Relaxed structures from a DFT study of Al on Ga's site next to a vacancy of Ga in GaN (P63mc)

They can include metastable forms, forms that only their symmetry keeps from distorting, and reference structures, such as a clean host or a free molecule. Many lattices were held, and may come from another functional. Learned potentials proposed many of the starting structures, and made any amorphous part.

A supercell with the defect (1 Al, 76 Ga and 78 N atoms, charge -3), relaxed in r2SCAN:
155
Lattice="11.1438 -2.7574 5.1846 -1.592 -8.2721 10.3692 6.3679 -5.5148 -10.3692" pbc="T T T"
N 7.959 -6.433 -8.418
Ga 6.37 -7.354 -7.778
N 6.375 -7.355 -5.832
N 12.748 -7.354 -5.822
N 9.557 -7.348 -5.834
N 4.777 -4.6 -5.836
Ga 6.369 -9.19 -5.162
Ga 9.55 -9.187 -5.185
Ga 4.783 -6.436 -5.183
Ga 7.962 -6.43 -5.186
Ga 11.151 -6.435 -5.186
N 9.555 -9.182 -3.252
N 7.971 -6.436 -3.252
N 6.366 -9.193 -3.237
N 12.735 -9.193 -3.232
N 15.918 -9.2 -3.23
N 4.772 -6.436 -3.25
N 11.149 -6.434 -3.231
N 3.189 -3.676 -3.231
N 6.367 -3.689 -3.221
Ga 11.126 -10.102 -2.575
Ga 14.326 -10.112 -2.591
Ga 9.544 -7.359 -2.589
Ga 12.741 -7.353 -2.594
Ga 15.935 -7.346 -2.61
Ga 4.779 -4.616 -2.572
Ga 7.957 -4.616 -2.572
Ga 4.79 -10.104 -2.516
Ga 7.948 -10.1 -2.531
Ga 6.373 -7.369 -2.533
N 4.606 -10.264 -0.68
N 8.114 -10.195 -0.692
N 6.372 -7.181 -0.692
N 6.318 -12.851 -0.624
N 11.187 -10.1 -0.63
N 14.342 -10.111 -0.646
N 3.181 -7.356 -0.64
N 9.567 -7.348 -0.64
N 12.746 -7.348 -0.638
N 4.748 -4.568 -0.627
N 7.994 -4.571 -0.626
N 11.152 -4.59 -0.633
N 3.171 -1.829 -0.634
Ga 14.327 -11.951 0
Al 4.773 -11.92 -0.017
Ga 7.932 -11.9 -0.009
Ga 11.126 -11.942 -0.012
Ga 3.24 -9.217 -0.013
Ga 9.514 -9.207 -0.008
Ga 12.753 -9.191 0.006
Ga 4.811 -6.469 -0.011
Ga 7.931 -6.466 -0.008
Ga 11.139 -6.438 0
Ga 14.337 -6.432 -0.002
Ga 3.175 -3.668 0.004
Ga 6.372 -3.7 -0.009
Ga 1.584 -0.894 -0.005
N 4.769 -11.963 1.894
N 11.146 -11.951 1.949
N 14.328 -11.944 1.935
N 9.559 -14.714 1.956
N 7.962 -11.961 1.956
N 3.17 -9.191 1.954
N 9.566 -9.192 1.958
N 12.744 -9.189 1.959
N 1.592 -6.434 1.953
N 4.767 -6.425 1.955
N 7.967 -6.425 1.958
N 11.147 -6.433 1.957
N 3.177 -3.671 1.957
N 6.37 -3.677 1.953
N 9.558 -3.663 1.963
N 6.366 -9.193 2.154
Ga 4.805 -10.103 2.537
Ga 9.548 -12.863 2.583
Ga 12.749 -12.857 2.605
Ga 6.359 -12.848 2.573
Ga 7.929 -10.093 2.551
Ga 11.142 -10.109 2.587
Ga 14.341 -10.118 2.596
Ga 3.195 -7.362 2.585
Ga 6.365 -7.389 2.553
Ga 9.54 -7.361 2.584
Ga 12.739 -7.354 2.594
Ga 1.59 -4.598 2.594
Ga 4.775 -4.603 2.584
Ga 7.964 -4.601 2.586
Ga 11.144 -4.593 2.594
Ga 3.184 -1.832 2.588
Ga 6.378 -1.84 2.591
N 6.359 -12.866 4.535
N 9.541 -12.875 4.544
N 1.587 -10.108 4.546
N 11.146 -10.108 4.548
N 3.182 -7.352 4.545
N 9.548 -7.353 4.548
N 12.731 -7.356 4.548
N 1.591 -4.595 4.54
N 4.773 -4.589 4.541
N 7.959 -4.597 4.546
N 11.145 -4.605 4.548
N 14.361 -15.645 4.574
N 12.699 -12.858 4.552
N 4.744 -10.134 4.554
N 7.985 -10.128 4.562
N 6.36 -7.322 4.563
Ga 6.361 -9.194 5.1
Ga 12.766 -14.695 5.172
Ga 4.771 -11.951 5.191
Ga 7.953 -11.95 5.182
Ga 11.132 -11.95 5.182
Ga 3.188 -9.193 5.186
Ga 9.549 -9.197 5.183
Ga 12.75 -9.204 5.182
Ga 1.59 -6.434 5.189
Ga 4.773 -6.43 5.19
Ga 7.949 -6.436 5.182
Ga 11.141 -6.442 5.181
Ga 6.368 -3.679 5.184
Ga 9.551 -3.681 5.185
N 12.737 -14.707 7.135
N 7.954 -11.955 7.141
N 11.134 -11.949 7.139
N 3.182 -9.188 7.144
N 6.363 -9.194 7.105
N 9.555 -9.188 7.14
N 1.582 -6.44 7.124
N 4.763 -6.428 7.147
N 7.958 -6.435 7.141
N 11.144 -6.435 7.133
Ga 9.545 -12.868 7.78
Ga 12.741 -12.863 7.769
Ga 1.596 -10.109 7.782
Ga 4.781 -10.113 7.767
Ga 7.95 -10.107 7.759
Ga 11.145 -10.111 7.771
Ga 6.356 -7.362 7.764
Ga 9.55 -7.35 7.776
Ga -0.005 -7.336 7.79
Ga 3.165 -7.341 7.797
N 4.786 -10.122 9.729
N 7.967 -10.095 9.717
N 11.146 -10.111 9.72
N 3.183 -7.388 9.743
N 6.366 -7.356 9.722
N 9.557 -7.347 9.72
Ga 7.968 -11.931 10.375
Ga 11.147 -11.944 10.377
Ga 3.19 -9.202 10.369
Ga 6.371 -9.191 10.37
Ga 9.557 -9.183 10.367
N 11.146 -11.947 12.33
N 6.379 -9.19 12.329
N 9.559 -9.194 12.297
Ga 7.984 -10.092 12.988
